Relaxed point defects in ScNiB4 (I4/mmm)

Each is one defect in a periodic cell, named by the atoms that it adds and removes. Nearby atoms may have rearranged, and its site needn't be the most stable one. Unless it was free, the lattice is the bulk crystal's, which may come from another functional.

One interstitial H atom (B16HNi4Sc4), relaxed in r2SCAN with the lattice free:
25
Lattice="-7.353 -7.353 0 11.0296 11.0296 -4.1981 14.7061 7.353 0" pbc="T T T"
B 6.461 5.255 -4.191
B 9.295 8.089 -4.191
Ni 10.953 9.247 -4.191
B 13.814 9.293 -4.191
H 10.953 10.951 -4.191
Ni 12.657 10.951 -4.191
Ni 16.602 10.951 -4.191
B 15.445 12.608 -4.191
Ni 18.306 12.654 -4.191
B 16.648 13.812 -4.191
B 19.964 13.812 -4.191
B 19.964 15.442 -4.191
B 22.798 16.646 -4.191
B 1.886 1.884 -2.895
B 5.313 5.311 -2.895
B 9.239 5.311 -2.895
B 12.666 9.237 -2.895
Sc -0.077 -0.079 -2.572
Sc 7.276 3.597 -2.092
Sc 10.953 7.274 -2.092
Sc 3.6 3.597 -1.613
B -1.79 -1.792 -1.29
B 1.637 1.634 -1.29
B 5.563 1.634 -1.29
B 8.99 5.561 -1.29
